Relaxed structures: P63/mmc Hf(0001) on Pm-3m LuMg(100)

5 cells of Hf(0001) on 3 of LuMg(100), with [1-100] along [011]; the film is strained by −1.1% and −4.8% in the plane and +1.1% along its normal. The learned potential PET-MAD placed the film on the substrate, for up to three pairs of terminations. DFT then relaxed up to 6 Å on each side of the interface, with the rest of the substrate held and the rest of the film rigid, and the same atoms of each slab alone.

The interface (Hf25Lu12Mg12), relaxed in r2SCAN+rVV10:
49
Lattice="3.7097 3.7097 0 -7.4193 3.7097 0 0 0 40.32" pbc="T T F"
Mg -1.854 1.851 7.324
Mg -5.564 5.561 7.324
Mg -1.854 5.561 7.324
Lu -7.418 3.709 9.224
Lu -3.709 3.709 9.224
Lu 0.001 3.709 9.224
Mg -1.853 1.853 11.073
Mg -5.563 5.562 11.073
Mg -1.853 5.562 11.073
Lu 0 0 12.889
Lu -3.71 3.71 12.889
Lu 0 3.71 12.889
Mg -1.855 1.855 14.744
Mg 1.855 1.855 14.744
Mg -1.855 5.564 14.744
Lu 0 0.009 16.573
Lu -3.698 3.712 16.573
Lu -0.006 3.709 16.575
Mg -1.869 1.834 18.362
Mg -5.537 5.554 18.358
Mg -1.868 5.602 18.358
Lu -0.021 3.696 20.212
Lu -0.037 0.091 20.276
Lu -3.617 3.678 20.264
Hf -2.207 1.57 22.605
Hf 0.708 2.169 22.89
Hf -1.604 4.504 22.865
Hf -4.566 3.67 23.105
Hf -3.834 6.644 23.123
Hf -0.66 0.962 25.415
Hf -2.811 3.115 25.395
Hf 0.135 3.91 25.405
Hf -5.132 5.351 25.49
Hf -2.126 6.062 25.48
Hf -2.33 1.448 28.025
Hf 0.637 2.19 28.025
Hf -4.556 3.674 28.025
Hf -1.589 4.415 28.025
Hf -3.814 6.641 28.025
Hf -0.645 0.91 30.609
Hf -2.871 3.135 30.609
Hf 0.097 3.877 30.609
Hf -5.097 5.361 30.609
Hf -2.129 6.103 30.609
Hf -2.336 1.444 33.067
Hf 0.632 2.186 33.067
Hf -4.561 3.67 33.067
Hf -1.594 4.412 33.067
Hf -3.819 6.638 33.067

The strained slab of P63/mmc Hf(0001) alone (Hf25), relaxed in r2SCAN+rVV10:
25
Lattice="3.7097 3.7097 0 -7.4193 3.7097 0 0 0 24" pbc="T T F"
Hf -2.347 1.43 6.95
Hf 0.621 2.172 6.954
Hf -4.573 3.656 6.951
Hf -1.605 4.398 6.954
Hf -3.831 6.624 6.951
Hf -0.668 0.885 9.366
Hf -2.893 3.11 9.366
Hf 0.075 3.853 9.367
Hf -5.118 5.336 9.367
Hf -2.152 6.079 9.367
Hf -2.326 1.446 12.001
Hf 0.642 2.188 12.001
Hf -4.552 3.671 12.001
Hf -1.584 4.413 12.001
Hf -3.81 6.639 12.001
Hf -0.641 0.908 14.584
Hf -2.867 3.133 14.584
Hf 0.101 3.875 14.584
Hf -5.092 5.359 14.584
Hf -2.125 6.101 14.584
Hf -2.331 1.442 17.043
Hf 0.637 2.184 17.043
Hf -4.557 3.668 17.043
Hf -1.589 4.41 17.043
Hf -3.815 6.636 17.043

The interface (Hf25Lu12Mg12), relaxed in r2SCAN+rVV10:
49
Lattice="3.7097 3.7097 0 -7.4193 3.7097 0 0 0 38.4" pbc="T T F"
Lu 0.003 0.003 6.579
Lu -3.706 3.712 6.579
Lu 0.003 3.712 6.579
Mg -1.853 1.858 8.402
Mg 1.857 1.858 8.402
Mg -1.853 5.568 8.402
Lu -0.003 0.002 10.229
Lu -3.712 3.712 10.229
Lu -0.003 3.712 10.229
Mg -1.855 1.855 12.055
Mg 1.855 1.855 12.055
Mg -1.855 5.564 12.055
Lu 0 0 13.909
Lu -3.71 3.71 13.909
Lu 0 3.71 13.909
Mg 1.81 1.809 15.721
Mg -1.843 1.864 15.718
Mg -1.831 5.59 15.717
Lu 3.624 3.623 17.507
Lu 0.025 3.726 17.493
Lu -3.664 3.76 17.494
Mg 1.638 1.646 19.322
Mg -1.794 1.918 19.314
Mg -1.715 5.687 19.322
Hf 2.871 2.985 21.663
Hf -0.158 2.191 21.832
Hf -2.465 4.295 21.803
Hf 0.479 5.093 21.832
Hf -5.354 3.656 21.861
Hf -1.467 0.845 24.246
Hf -2.976 6.048 24.247
Hf 1.515 1.638 24.278
Hf -3.698 3.075 24.331
Hf -0.761 3.833 24.313
Hf -0.19 2.15 26.892
Hf 2.778 2.892 26.892
Hf -5.384 3.634 26.892
Hf -2.416 4.375 26.892
Hf 0.552 5.117 26.892
Hf -1.473 0.87 29.476
Hf 1.495 1.612 29.476
Hf -3.699 3.095 29.476
Hf -0.731 3.837 29.476
Hf -2.957 6.063 29.476
Hf -0.195 2.146 31.934
Hf 2.772 2.888 31.934
Hf -5.389 3.63 31.934
Hf -2.421 4.372 31.934
Hf 0.547 5.114 31.934
